Relaxed structures from a DFT study of interstitial Co at the Lomer edge dislocation in Ge (Fd-3m)

They can include metastable forms and reference structures, such as a clean host or a free molecule. Learned potentials proposed many of the starting structures, and made any amorphous part.

The defect in the perfect supercell (CoGe576, charge +1, net moment 2 μB), relaxed in r2SCAN:
577
Lattice="20.8635 -19.6703 0 20.8635 19.6703 0 0 0 16.0607" pbc="T T T"
Ge 20.865 -17.209 0.001
Ge 23.183 -16.391 0.001
Ge 16.226 -13.93 0.001
Ge 23.18 -13.934 0.001
Ge 18.545 -13.112 0.001
Ge 25.497 -13.116 0.001
Ge 11.59 -10.65 0.001
Ge 18.544 -10.654 0
Ge 25.493 -10.659 0.002
Ge 13.908 -9.833 0
Ge 20.862 -9.836 0.001
Ge 27.81 -9.842 0.003
Ge 13.909 -7.375 0
Ge 20.862 -7.378 0
Ge 27.807 -7.385 0.003
Ge 9.273 -6.556 0
Ge 16.226 -6.557 0
Ge 23.18 -6.558 0.001
Ge 30.124 -6.567 0.009
Ge 9.273 -4.098 0
Ge 16.226 -4.099 0
Ge 23.176 -4.099 0.001
Ge 37.105 -4.089 0.011
Ge 4.637 -3.277 0
Ge 11.591 -3.28 0
Ge 18.543 -3.28 0
Ge 25.492 -3.276 0.004
Ge 32.422 -3.287 0.019
Ge 4.637 -0.819 0.001
Ge 11.591 -0.822 0.001
Ge 18.546 -0.822 0.001
Ge 25.497 -0.818 0.001
Ge 32.457 -0.818 -0.001
Ge 39.417 -0.813 0.004
Ge 0.006 0.004 0.002
Ge 6.955 -0.001 0.001
Ge 13.909 -0.005 0
Ge 20.863 -0.001 0.001
Ge 27.814 0.005 0.002
Ge 34.774 0.006 0.004
Ge 6.954 2.457 0.001
Ge 13.91 2.453 0.001
Ge 20.864 2.457 0.001
Ge 27.816 2.463 0.001
Ge 34.772 2.466 0.002
Ge 9.273 3.274 0.001
Ge 16.229 3.27 0.002
Ge 23.181 3.279 0.001
Ge 30.131 3.289 0.006
Ge 37.092 3.282 0.001
Ge 9.271 5.732 0.002
Ge 16.232 5.727 0.005
Ge 23.182 5.737 0.001
Ge 30.134 5.746 0.002
Ge 11.591 6.549 0.002
Ge 18.547 6.552 0.001
Ge 25.499 6.559 0.001
Ge 32.453 6.562 0.001
Ge 11.589 9.008 0.005
Ge 18.549 9.01 0.003
Ge 25.5 9.017 0.001
Ge 13.907 9.832 0
Ge 20.866 9.834 0.001
Ge 27.818 9.838 0.001
Ge 13.946 12.3 0.039
Ge 20.873 12.292 0.006
Ge 27.819 12.296 0.001
Ge 16.257 13.124 0.002
Ge 23.188 13.115 0.002
Ge 23.183 15.573 0.001
Ge 18.557 16.4 0.003
Ge 19.705 -16.39 2.008
Ge 19.703 -13.932 2.008
Ge 26.658 -13.935 2.008
Ge 15.067 -13.111 2.008
Ge 22.021 -13.114 2.008
Ge 15.067 -10.653 2.008
Ge 22.019 -10.656 2.008
Ge 28.974 -10.659 2.009
Ge 10.431 -9.832 2.008
Ge 17.385 -9.835 2.008
Ge 24.337 -9.837 2.009
Ge 10.432 -7.374 2.008
Ge 17.385 -7.377 2.007
Ge 24.337 -7.379 2.009
Ge 31.293 -7.384 2.011
Ge 12.75 -6.556 2.008
Ge 19.703 -6.558 2.007
Ge 26.654 -6.558 2.01
Ge 33.608 -6.555 2.023
Ge 5.797 -4.096 2.008
Ge 12.749 -4.098 2.008
Ge 19.702 -4.101 2.007
Ge 26.652 -4.1 2.009
Ge 33.618 -4.1 2.011
Ge 8.114 -3.278 2.008
Ge 15.067 -3.281 2.008
Ge 22.018 -3.279 2.008
Ge 28.969 -3.277 2.011
Ge 35.933 -3.272 2.01
Ge 1.163 -0.818 2.009
Ge 8.115 -0.82 2.008
Ge 15.069 -0.823 2.008
Ge 22.022 -0.821 2.008
Ge 28.975 -0.818 2.007
Ge 35.934 -0.814 2.01
Ge 3.48 0.001 2.009
Ge 10.433 -0.002 2.008
Ge 17.387 -0.004 2.009
Ge 24.339 0.002 2.009
Ge 31.293 0.001 2.008
Ge 38.253 0.004 2.009
Ge 3.478 2.459 2.009
Ge 10.432 2.455 2.008
Ge 17.388 2.454 2.01
Ge 24.34 2.459 2.008
Ge 31.295 2.462 2.006
Ge 38.25 2.462 2.009
Ge 5.796 3.277 2.009
Ge 12.75 3.273 2.008
Ge 19.705 3.276 2.009
Ge 26.657 3.282 2.009
Ge 33.612 3.284 2.009
Ge 12.751 5.731 2.009
Ge 19.706 5.734 2.009
Ge 26.659 5.74 2.008
Ge 33.612 5.742 2.008
Ge 8.113 6.553 2.009
Ge 15.068 6.552 2.007
Ge 22.023 6.556 2.009
Ge 28.975 6.562 2.01
Ge 15.071 9.012 2.009
Ge 22.024 9.014 2.009
Ge 28.976 9.02 2.009
Ge 10.429 9.829 2.011
Ge 17.389 9.832 2.009
Ge 24.341 9.837 2.008
Ge 17.396 12.291 2.016
Ge 24.345 12.295 2.009
Ge 19.712 13.115 2.011
Ge 26.661 13.116 2.008
Ge 19.71 15.573 2.011
Ge 22.027 16.394 2.009
Ge 20.864 -17.21 4.016
Ge 23.182 -16.392 4.016
Ge 16.226 -13.93 4.015
Ge 23.181 -13.934 4.016
Ge 18.544 -13.113 4.015
Ge 25.499 -13.115 4.016
Ge 11.59 -10.651 4.015
Ge 18.543 -10.655 4.015
Ge 25.497 -10.657 4.016
Ge 13.908 -9.834 4.015
Ge 20.861 -9.836 4.015
Ge 27.815 -9.837 4.016
Ge 13.909 -7.376 4.015
Ge 20.861 -7.378 4.015
Ge 27.815 -7.379 4.016
Ge 9.274 -6.554 4.016
Ge 16.227 -6.558 4.015
Ge 23.178 -6.558 4.015
Ge 30.133 -6.558 4.015
Ge 9.273 -4.097 4.015
Ge 16.226 -4.1 4.015
Ge 23.177 -4.1 4.015
Ge 30.134 -4.1 4.014
Ge 37.094 -4.098 4.016
Ge 4.639 -3.276 4.016
Ge 11.591 -3.279 4.015
Ge 18.543 -3.281 4.015
Ge 25.494 -3.278 4.015
Ge 32.449 -3.271 4.01
Ge 4.639 -0.819 4.016
Ge 11.592 -0.821 4.016
Ge 18.546 -0.824 4.015
Ge 25.499 -0.819 4.015
Ge 32.455 -0.814 4.016
Ge 39.411 -0.818 4.016
Ge 0.002 0.002 4.016
Ge 6.957 0 4.016
Ge 13.91 -0.003 4.015
Ge 20.863 -0.002 4.015
Ge 27.816 0.002 4.015
Ge 34.772 0.006 4.016
Ge 6.955 2.458 4.016
Ge 13.91 2.455 4.016
Ge 20.864 2.457 4.016
Ge 27.817 2.461 4.015
Ge 34.772 2.464 4.016
Ge 9.273 3.275 4.016
Ge 16.227 3.276 4.016
Ge 23.181 3.279 4.015
Ge 30.135 3.28 4.015
Ge 37.09 3.282 4.015
Ge 9.272 5.733 4.016
Ge 16.228 5.736 4.016
Ge 23.183 5.737 4.016
Ge 30.136 5.74 4.015
Ge 11.591 6.551 4.016
Ge 18.546 6.554 4.016
Ge 25.499 6.559 4.015
Ge 32.453 6.561 4.015
Ge 11.591 9.009 4.016
Ge 18.548 9.013 4.017
Ge 25.501 9.017 4.015
Ge 13.908 9.829 4.016
Ge 20.865 9.835 4.016
Ge 27.817 9.84 4.016
Ge 13.914 12.286 4.022
Ge 20.87 12.293 4.017
Ge 27.82 12.297 4.016
Ge 16.229 13.114 4.018
Ge 23.186 13.115 4.016
Ge 23.186 15.573 4.016
Ge 18.548 16.394 4.016
Ge 19.705 -16.39 6.023
Ge 19.703 -13.932 6.023
Ge 26.658 -13.935 6.023
Ge 15.067 -13.111 6.023
Ge 22.021 -13.114 6.023
Ge 15.067 -10.653 6.023
Ge 22.019 -10.656 6.022
Ge 28.973 -10.659 6.022
Ge 10.431 -9.832 6.022
Ge 17.385 -9.835 6.023
Ge 24.337 -9.837 6.022
Ge 10.432 -7.374 6.023
Ge 17.385 -7.377 6.023
Ge 24.336 -7.379 6.022
Ge 31.293 -7.384 6.021
Ge 12.75 -6.556 6.023
Ge 19.703 -6.558 6.023
Ge 26.653 -6.558 6.021
Ge 33.608 -6.556 6.021
Ge 5.797 -4.096 6.023
Ge 12.75 -4.098 6.023
Ge 19.702 -4.1 6.022
Ge 26.651 -4.1 6.021
Ge 33.619 -4.101 6.009
Ge 8.114 -3.278 6.023
Ge 15.068 -3.281 6.023
Ge 22.018 -3.279 6.021
Ge 28.968 -3.276 6.017
Ge 35.933 -3.272 6.021
Ge 1.163 -0.818 6.022
Ge 8.115 -0.82 6.023
Ge 15.069 -0.823 6.022
Ge 22.022 -0.821 6.022
Ge 28.975 -0.817 6.024
Ge 35.934 -0.814 6.021
Ge 3.48 0.001 6.022
Ge 10.433 -0.002 6.023
Ge 17.387 -0.004 6.022
Ge 24.339 0.002 6.022
Ge 31.292 0.003 6.022
Ge 38.253 0.004 6.022
Ge 3.478 2.459 6.023
Ge 10.432 2.456 6.023
Ge 17.388 2.453 6.021
Ge 24.34 2.46 6.022
Ge 31.295 2.464 6.024
Ge 38.25 2.462 6.022
Ge 5.796 3.277 6.023
Ge 12.751 3.273 6.023
Ge 19.705 3.276 6.023
Ge 26.657 3.282 6.022
Ge 33.612 3.284 6.022
Ge 12.751 5.731 6.022
Ge 19.707 5.734 6.022
Ge 26.659 5.74 6.022
Ge 33.612 5.742 6.022
Ge 8.113 6.553 6.023
Ge 15.068 6.553 6.025
Ge 22.023 6.556 6.023
Ge 28.976 6.561 6.021
Ge 15.07 9.014 6.024
Ge 22.025 9.014 6.023
Ge 28.977 9.02 6.022
Ge 10.428 9.829 6.021
Ge 17.388 9.833 6.025
Ge 24.341 9.837 6.023
Ge 17.395 12.292 6.021
Ge 24.345 12.295 6.023
Ge 19.711 13.115 6.023
Ge 26.661 13.116 6.023
Ge 19.709 15.573 6.021
Ge 22.026 16.394 6.022
Ge 20.865 -17.209 8.03
Ge 23.183 -16.392 8.03
Ge 16.226 -13.93 8.03
Ge 23.18 -13.934 8.03
Ge 18.545 -13.112 8.03
Ge 25.497 -13.117 8.03
Ge 11.59 -10.651 8.03
Ge 18.544 -10.654 8.03
Ge 25.492 -10.659 8.029
Ge 13.908 -9.833 8.03
Ge 20.862 -9.836 8.03
Ge 27.809 -9.842 8.028
Ge 13.909 -7.375 8.03
Ge 20.862 -7.378 8.03
Ge 27.805 -7.385 8.028
Ge 9.273 -6.556 8.03
Ge 16.227 -6.557 8.03
Ge 23.18 -6.557 8.03
Ge 30.121 -6.566 8.021
Ge 9.273 -4.098 8.03
Ge 16.227 -4.099 8.03
Ge 23.176 -4.099 8.028
Ge 30.108 -4.11 8.031
Ge 37.102 -4.089 8.023
Ge 4.638 -3.277 8.03
Ge 11.591 -3.28 8.03
Ge 18.544 -3.28 8.03
Ge 25.491 -3.276 8.026
Ge 32.418 -3.283 7.992
Ge 4.637 -0.819 8.03
Ge 11.591 -0.822 8.03
Ge 18.546 -0.822 8.03
Ge 25.497 -0.818 8.03
Ge 32.456 -0.816 8.032
Ge 39.416 -0.813 8.028
Ge 0.006 0.004 8.029
Ge 6.955 -0.001 8.03
Ge 13.909 -0.005 8.03
Ge 20.863 -0.001 8.03
Ge 27.814 0.005 8.029
Ge 34.774 0.006 8.027
Ge 6.954 2.457 8.03
Ge 13.91 2.453 8.03
Ge 20.864 2.457 8.03
Ge 27.816 2.464 8.03
Ge 34.772 2.466 8.029
Ge 9.273 3.274 8.03
Ge 16.229 3.269 8.029
Ge 23.181 3.279 8.03
Ge 30.131 3.288 8.026
Ge 37.091 3.282 8.03
Ge 9.271 5.733 8.03
Ge 16.232 5.725 8.026
Ge 23.183 5.737 8.03
Ge 30.135 5.745 8.029
Ge 11.591 6.549 8.03
Ge 18.547 6.552 8.03
Ge 25.499 6.559 8.03
Ge 32.453 6.562 8.03
Ge 11.588 9.008 8.027
Ge 18.549 9.01 8.03
Ge 25.501 9.017 8.03
Ge 13.905 9.833 8.033
Ge 20.866 9.833 8.03
Ge 27.818 9.838 8.03
Ge 13.942 12.301 8.013
Ge 20.871 12.292 8.028
Ge 27.819 12.296 8.03
Ge 16.253 13.125 8.036
Ge 23.187 13.115 8.03
Ge 23.183 15.573 8.03
Ge 18.555 16.399 8.029
Ge 19.709 -16.386 10.038
Ge 19.706 -13.929 10.038
Ge 26.653 -13.94 10.038
Ge 15.068 -13.109 10.037
Ge 22.023 -13.112 10.038
Ge 15.067 -10.651 10.038
Ge 22.02 -10.655 10.038
Ge 28.959 -10.67 10.036
Ge 10.431 -9.833 10.038
Ge 17.386 -9.834 10.038
Ge 24.337 -9.836 10.037
Ge 10.432 -7.375 10.038
Ge 17.386 -7.376 10.038
Ge 24.337 -7.378 10.039
Ge 31.266 -7.406 10.029
Ge 12.75 -6.557 10.038
Ge 19.704 -6.557 10.038
Ge 26.654 -6.557 10.037
Ge 33.597 -6.634 10.019
Ge 5.796 -4.098 10.038
Ge 12.75 -4.099 10.038
Ge 19.702 -4.099 10.037
Ge 26.641 -4.099 10.035
Ge 33.616 -3.999 10.007
Ge 8.114 -3.279 10.038
Ge 15.068 -3.281 10.038
Ge 22.019 -3.279 10.037
Ge 28.953 -3.272 10.032
Ge 35.956 -3.25 10.031
Ge 1.161 -0.819 10.038
Ge 8.113 -0.821 10.038
Ge 15.069 -0.823 10.038
Ge 22.022 -0.82 10.038
Ge 28.971 -0.814 10.039
Ge 35.95 -0.795 10.032
Ge 3.478 -0.001 10.038
Ge 10.432 -0.004 10.038
Ge 17.387 -0.004 10.038
Ge 24.339 0.002 10.037
Ge 31.287 0.016 10.028
Ge 38.266 0.014 10.037
Ge 3.475 2.457 10.038
Ge 10.431 2.453 10.037
Ge 17.388 2.454 10.038
Ge 24.34 2.46 10.038
Ge 31.292 2.475 10.034
Ge 38.255 2.471 10.038
Ge 5.793 3.274 10.038
Ge 12.75 3.269 10.038
Ge 19.705 3.275 10.038
Ge 26.657 3.282 10.037
Ge 33.613 3.286 10.036
Ge 12.75 5.727 10.036
Ge 19.707 5.733 10.038
Ge 26.658 5.74 10.038
Ge 33.613 5.745 10.037
Ge 8.107 6.544 10.038
Ge 15.072 6.536 10.033
Ge 22.024 6.556 10.038
Ge 28.975 6.561 10.038
Ge 15.078 8.993 10.023
Ge 22.025 9.014 10.038
Ge 28.977 9.019 10.038
Ge 10.412 9.808 10.031
Ge 17.392 9.828 10.039
Ge 24.342 9.836 10.038
Ge 17.407 12.286 10.037
Ge 24.344 12.294 10.038
Ge 19.72 13.113 10.038
Ge 26.661 13.115 10.038
Ge 19.708 15.571 10.037
Ge 22.025 16.393 10.039
Ge 20.864 -17.21 12.046
Ge 23.182 -16.392 12.046
Ge 16.229 -13.923 12.046
Ge 23.18 -13.933 12.046
Ge 18.548 -13.108 12.046
Ge 25.498 -13.115 12.046
Ge 11.59 -10.651 12.046
Ge 18.545 -10.651 12.046
Ge 25.494 -10.656 12.046
Ge 13.908 -9.833 12.046
Ge 20.863 -9.834 12.046
Ge 27.813 -9.838 12.046
Ge 13.909 -7.375 12.046
Ge 20.862 -7.376 12.046
Ge 27.813 -7.377 12.046
Ge 9.273 -6.556 12.046
Ge 16.227 -6.557 12.046
Ge 23.179 -6.557 12.046
Ge 30.138 -6.557 12.046
Co 33.611 -5.33 12.041
Ge 9.272 -4.098 12.046
Ge 16.227 -4.099 12.046
Ge 23.175 -4.099 12.046
Ge 30.1 -4.091 12.043
Ge 37.09 -4.1 12.047
Ge 4.637 -3.278 12.046
Ge 11.591 -3.28 12.046
Ge 18.544 -3.28 12.046
Ge 25.49 -3.276 12.045
Ge 32.377 -3.162 12.029
Ge 4.636 -0.821 12.046
Ge 11.591 -0.822 12.046
Ge 18.546 -0.823 12.046
Ge 25.496 -0.818 12.046
Ge 39.413 -0.817 12.046
Ge 0.004 0.001 12.046
Ge 6.954 -0.003 12.046
Ge 13.909 -0.005 12.046
Ge 20.863 -0.002 12.046
Ge 27.812 0.006 12.046
Ge 34.806 0.024 12.046
Ge 6.951 2.454 12.046
Ge 13.91 2.454 12.046
Ge 20.864 2.456 12.046
Ge 27.816 2.464 12.046
Ge 34.778 2.481 12.046
Ge 9.27 3.268 12.046
Ge 16.228 3.271 12.046
Ge 23.181 3.279 12.046
Ge 30.133 3.285 12.046
Ge 37.098 3.291 12.046
Ge 9.264 5.724 12.046
Ge 16.231 5.729 12.046
Ge 23.182 5.737 12.046
Ge 30.135 5.743 12.046
Ge 11.585 6.534 12.046
Ge 18.548 6.55 12.046
Ge 25.499 6.559 12.046
Ge 32.453 6.561 12.046
Ge 11.556 8.99 12.046
Ge 18.551 9.009 12.046
Ge 25.5 9.017 12.046
Ge 13.892 9.737 12.041
Ge 20.867 9.833 12.046
Ge 27.817 9.838 12.046
Ge 20.873 12.291 12.047
Ge 27.819 12.296 12.046
Ge 23.188 13.114 12.046
Ge 23.183 15.572 12.046
Ge 18.55 16.392 12.045
Ge 32.471 -0.722 12.052
Ge 13.985 12.176 12.065
Ge 16.262 13.104 12.051
Ge 19.709 -16.386 14.054
Ge 19.706 -13.929 14.054
Ge 26.653 -13.94 14.054
Ge 15.068 -13.109 14.054
Ge 22.023 -13.112 14.054
Ge 15.067 -10.651 14.054
Ge 22.02 -10.655 14.053
Ge 28.959 -10.671 14.056
Ge 10.431 -9.833 14.053
Ge 17.386 -9.834 14.054
Ge 24.337 -9.836 14.054
Ge 10.432 -7.375 14.053
Ge 17.386 -7.376 14.053
Ge 24.337 -7.378 14.053
Ge 31.27 -7.407 14.062
Ge 33.609 -6.656 14.086
Ge 12.75 -6.557 14.053
Ge 19.703 -6.557 14.054
Ge 26.655 -6.557 14.055
Ge 5.796 -4.098 14.054
Ge 12.749 -4.099 14.053
Ge 19.702 -4.099 14.054
Ge 26.643 -4.099 14.055
Ge 33.628 -4.025 14.071
Ge 8.114 -3.279 14.054
Ge 15.068 -3.281 14.053
Ge 22.019 -3.279 14.054
Ge 28.955 -3.272 14.056
Ge 35.96 -3.253 14.063
Ge 1.161 -0.819 14.054
Ge 8.113 -0.821 14.054
Ge 15.069 -0.823 14.053
Ge 22.022 -0.821 14.054
Ge 28.971 -0.814 14.053
Ge 35.949 -0.796 14.061
Ge 3.479 0 14.054
Ge 10.432 -0.004 14.054
Ge 17.387 -0.004 14.053
Ge 24.338 0.002 14.054
Ge 31.285 0.021 14.069
Ge 38.266 0.013 14.056
Ge 3.476 2.457 14.054
Ge 10.431 2.453 14.054
Ge 17.388 2.454 14.054
Ge 24.34 2.46 14.054
Ge 31.291 2.478 14.059
Ge 38.255 2.47 14.054
Ge 5.793 3.273 14.054
Ge 12.75 3.269 14.054
Ge 19.705 3.275 14.054
Ge 26.657 3.282 14.054
Ge 33.613 3.287 14.056
Ge 12.75 5.728 14.056
Ge 19.707 5.733 14.054
Ge 26.658 5.74 14.054
Ge 33.613 5.745 14.054
Ge 8.107 6.543 14.054
Ge 15.07 6.539 14.058
Ge 22.023 6.556 14.054
Ge 28.975 6.561 14.054
Ge 15.076 8.998 14.065
Ge 22.025 9.014 14.054
Ge 28.976 9.019 14.053
Ge 10.413 9.808 14.061
Ge 17.391 9.828 14.054
Ge 24.342 9.836 14.054
Ge 17.41 12.286 14.061
Ge 24.344 12.294 14.055
Ge 19.722 13.114 14.057
Ge 26.661 13.115 14.054
Ge 19.708 15.572 14.055
Ge 22.025 16.394 14.053
Ge 30.11 -4.11 16.057
